Relaxed crystal structures

ThCo (Cmcm), relaxed in PBE:
{"group": "Cmcm", "cell": {"a": 3.726, "b": 11.166, "c": 3.982}, "sites": [["Th", "4c", 0, 0.1336, 0.25], ["Co", "4c", 0, 0.4079, 0.25]]}

Th3Co4Si4 (Immm), relaxed in PBE:
{"group": "Immm", "cell": {"a": 4.034, "b": 4.094, "c": 23.347}, "sites": [["Th", "2a", 0, 0, 0], ["Th", "4j", 0.5, 0, 0.3504], ["Co", "4j", 0.5, 0, 0.0984], ["Co", "4i", 0, 0, 0.2492], ["Si", "4j", 0.5, 0, 0.1996], ["Si", "4i", 0, 0, 0.4479]]}

Th3Co2Si2 (Immm), relaxed in PBE:
{"group": "Immm", "cell": {"a": 4.175, "b": 3.865, "c": 18.293}, "sites": [["Th", "2a", 0, 0, 0], ["Th", "4j", 0.5, 0, 0.3181], ["Co", "4j", 0.5, 0, 0.1459], ["Si", "4i", 0, 0, 0.4338]]}

ThCoSi (Immm), relaxed in PBE:
{"group": "Immm", "cell": {"a": 3.972, "b": 7.101, "c": 8.205}, "sites": [["Th", "4j", 0.5, 0, 0.2595], ["Co", "4h", 0, 0.166, 0.5], ["Si", "4g", 0, 0.1685, 0]]}

ThCoSi (Cmcm), relaxed in PBE:
{"group": "Cmcm", "cell": {"a": 4.237, "b": 6.685, "c": 8.114}, "sites": [["Th", "4a", 0, 0, 0], ["Co", "4c", 0, 0.2979, 0.25], ["Si", "4c", 0, 0.6475, 0.25]]}
